Relaxed structures: Pa-3 MgTe2(100) on F-43m BN(100)

1 cell of MgTe2(100) on 8 of BN(100), with [001] along [001]; the film is strained by +2.5% and +2.5% in the plane and −1.4% along its normal. The learned potential PET-MAD placed the film on the substrate, for up to three pairs of terminations. DFT then relaxed up to 6 Å on each side of the interface, with the rest of the substrate held and the rest of the film rigid, and the same atoms of each slab alone.

The strained slab of Pa-3 MgTe2(100) alone (14 Mg and 28 Te atoms), relaxed in r2SCAN+rVV10:
42
Lattice="5.1061 5.1061 0 -5.1061 5.1061 0 0 0 35.84" pbc="T T F"
Te 0.271 1.447 6.688
Te 1.5 5.327 6.685
Mg -2.219 2.627 7.72
Mg 2.679 2.834 7.718
Te -0.888 5.316 8.132
Te 0.26 9.271 8.133
Te 1.551 2.683 10.277
Te 2.728 6.611 10.283
Mg -4.91 5.2 10.947
Mg 0.134 5.261 10.947
Te -2.359 3.847 11.758
Te -1.217 7.809 11.758
Te 0.194 1.294 13.675
Te 1.335 5.252 13.675
Mg -2.366 2.704 14.454
Mg -2.364 7.807 14.451
Te -0.959 5.253 15.234
Te 0.186 9.21 15.23
Te 1.595 2.698 17.142
Te 2.74 6.657 17.146
Mg -4.914 5.253 17.922
Mg 0.191 5.254 17.924
Te -2.359 3.847 18.7
Te -1.217 7.809 18.701
Te 0.194 1.294 20.618
Te 1.335 5.252 20.618
Mg -2.366 2.704 21.397
Mg -2.364 7.807 21.393
Te -0.959 5.253 22.177
Te 0.186 9.21 22.172
Te 1.595 2.698 24.085
Te 2.74 6.657 24.088
Mg 0.18 0.206 24.896
Mg 0.246 5.247 24.899
Te -2.349 3.897 25.561
Te -1.17 7.822 25.565
Te 0.123 1.224 27.708
Te 1.274 5.188 27.709
Mg -2.493 2.769 28.12
Mg -2.305 7.67 28.124
Te 0.115 9.042 29.148
Te -1.117 5.179 29.155
